Relaxed structures: Pmmn TaNi3(010) on Fm-3m TaN(100)

1 cell of TaNi3(010) on 2 of TaN(100), with [001] along [001]; the film is strained by +4.5% and −2.3% in the plane and −0.2% along its normal. The learned potential PET-MAD placed the film on the substrate, for up to three pairs of terminations. DFT then relaxed up to 6 Å on each side of the interface, with the rest of the substrate held and the rest of the film rigid, and the same atoms of each slab alone.

The strained slab of Pmmn TaNi3(010) alone (15 Ni and 5 Ta atoms), relaxed in r2SCAN+rVV10:
20
Lattice="3.1032 3.1032 0 -3.1032 3.1032 0 0 0 25.6" pbc="T T F"
Ni -1.542 1.79 7.199
Ni 0.97 1.198 7.263
Ni 2.567 2.796 8.243
Ta 0.008 3.339 8.389
Ni 0.965 1.193 9.64
Ni -1.568 1.764 9.657
Ta 2.494 2.722 10.841
Ni -0.072 3.259 10.87
Ni 0.969 1.196 12.136
Ni -1.575 1.756 12.105
Ni 2.572 2.799 13.376
Ta -0.003 3.328 13.375
Ni 0.971 1.2 14.625
Ni -1.573 1.758 14.637
Ta 2.495 2.731 15.927
Ni -0.072 3.267 15.886
Ni 0.956 1.189 17.205
Ni -1.559 1.776 17.153
Ta 0.036 3.372 18.241
Ni 2.544 2.775 18.372

The interface (12 N, 15 Ni and 17 Ta atoms), relaxed in r2SCAN+rVV10:
44
Lattice="3.1032 3.1032 0 -3.1032 3.1032 0 0 0 38.4" pbc="T T F"
N -0.277 3.003 7.024
N 2.826 3.003 7.024
Ta 1.272 1.448 7.386
Ta 1.272 4.551 7.386
Ta -0.238 3.025 9.311
Ta 2.865 3.025 9.311
N 1.314 1.476 9.562
N 1.314 4.58 9.562
N -0.301 3.011 11.566
N 2.802 3.011 11.566
Ta 1.259 1.462 11.777
Ta 1.259 4.565 11.777
Ta -0.319 2.814 13.806
Ta 2.767 3.15 13.82
N 1.031 4.546 13.831
N 1.401 1.423 13.987
Ta 1.383 4.512 15.893
N 2.981 3.021 16.04
N -0.277 3.037 16.051
Ta 1.345 1.554 16.187
N 1.304 4.554 18.047
N 1.182 1.228 18.243
Ta 2.694 2.84 18.303
Ta -0.171 2.976 18.289
Ni 1.485 4.688 20.019
Ta 1.084 1.167 20.292
Ni 0.047 3.233 21.344
Ni 2.619 2.712 21.393
Ta -1.48 1.72 22.609
Ni 1.109 1.206 22.721
Ni 2.62 2.717 23.897
Ni 0.063 3.263 23.906
Ta 1.042 1.137 25.174
Ni -1.536 1.662 25.154
Ni 2.62 2.712 26.431
Ni 0.072 3.27 26.404
Ni 1.115 1.21 27.668
Ta -1.46 1.739 27.696
Ni 2.622 2.719 28.875
Ni 0.072 3.269 28.901
Ta 1.049 1.144 30.151
Ni -1.533 1.668 30.252
Ni 2.588 2.689 31.314
Ni 0.066 3.267 31.286

The strained slab of Pmmn TaNi3(010) alone (15 Ni and 5 Ta atoms), relaxed in r2SCAN+rVV10:
20
Lattice="3.1032 3.1032 0 -3.1032 3.1032 0 0 0 25.6" pbc="T T F"
Ni -1.453 1.825 7.197
Ta 1.04 1.214 7.37
Ni 0.133 3.411 8.378
Ni 2.643 2.818 8.471
Ni 1.157 1.333 9.713
Ta -1.404 1.875 9.652
Ni 2.663 2.839 10.962
Ni 0.126 3.405 10.966
Ta 1.091 1.268 12.232
Ni -1.476 1.804 12.207
Ni 2.669 2.845 13.489
Ni 0.121 3.403 13.462
Ni 1.164 1.343 14.726
Ta -1.411 1.872 14.754
Ni 2.671 2.852 15.933
Ni 0.121 3.402 15.959
Ta 1.098 1.277 17.209
Ni -1.484 1.801 17.31
Ni 0.115 3.4 18.344
Ni 2.637 2.822 18.372

The interface (12 N, 15 Ni and 17 Ta atoms), relaxed in r2SCAN+rVV10:
44
Lattice="3.1032 3.1032 0 -3.1032 3.1032 0 0 0 38.4" pbc="T T F"
N -0.277 3.003 6.652
N 2.826 3.003 6.652
Ta 1.272 1.448 7.013
Ta 1.272 4.551 7.013
Ta -0.238 3.025 8.939
Ta 2.865 3.025 8.939
N 1.314 1.476 9.19
N 1.314 4.58 9.19
N -0.301 3.011 11.194
N 2.802 3.011 11.194
Ta 1.259 1.462 11.405
Ta 1.259 4.565 11.405
Ta 2.745 2.808 13.399
N 1.06 1.317 13.527
Ta -0.235 3.127 13.544
N 1.451 4.616 13.48
Ta 1.161 4.423 15.556
Ta 1.296 1.493 15.668
N 2.888 3.045 15.656
N -0.396 2.914 15.816
N 1.227 4.503 17.7
N 1.22 1.403 17.851
Ta 2.751 2.923 17.862
Ta -0.326 2.965 18.193
Ni 1.236 4.503 19.592
Ni -0.294 2.98 20.689
Ta 0.27 0.439 20.798
Ni 1.806 1.972 22.027
Ni 1.212 4.48 21.983
Ni 0.206 0.372 23.252
Ta -0.348 2.92 23.256
Ni 1.798 1.963 24.504
Ni 1.233 4.5 24.519
Ta 0.262 0.427 25.766
Ni -0.267 3.001 25.767
Ni 1.792 1.956 27.033
Ni 1.235 4.505 27.002
Ni 0.194 0.362 28.294
Ta -0.342 2.928 28.298
Ni 1.207 4.475 29.483
Ni 1.803 1.968 29.553
Ta 0.283 0.448 30.729
Ni -0.308 2.959 30.82
Ni 1.204 4.474 31.783

The strained slab of Pmmn TaNi3(010) alone (15 Ni and 5 Ta atoms), relaxed in r2SCAN+rVV10:
20
Lattice="3.1032 3.1032 0 -3.1032 3.1032 0 0 0 25.6" pbc="T T F"
Ni 1.267 4.532 6.782
Ni -0.25 3.013 7.728
Ta 0.355 0.515 7.851
Ni 1.864 2.025 9.018
Ni 1.259 4.522 9.08
Ni 0.255 0.416 10.278
Ta -0.294 2.97 10.27
Ni 1.85 2.011 11.53
Ni 1.288 4.551 11.563
Ta 0.317 0.477 12.801
Ni -0.212 3.052 12.802
Ni 1.289 4.555 14.037
Ni 1.847 2.007 14.068
Ni 0.248 0.413 15.329
Ta -0.288 2.979 15.333
Ni 1.261 4.525 16.517
Ni 1.858 2.019 16.588
Ta 0.338 0.499 17.764
Ni -0.254 3.009 17.855
Ni 1.259 4.524 18.818
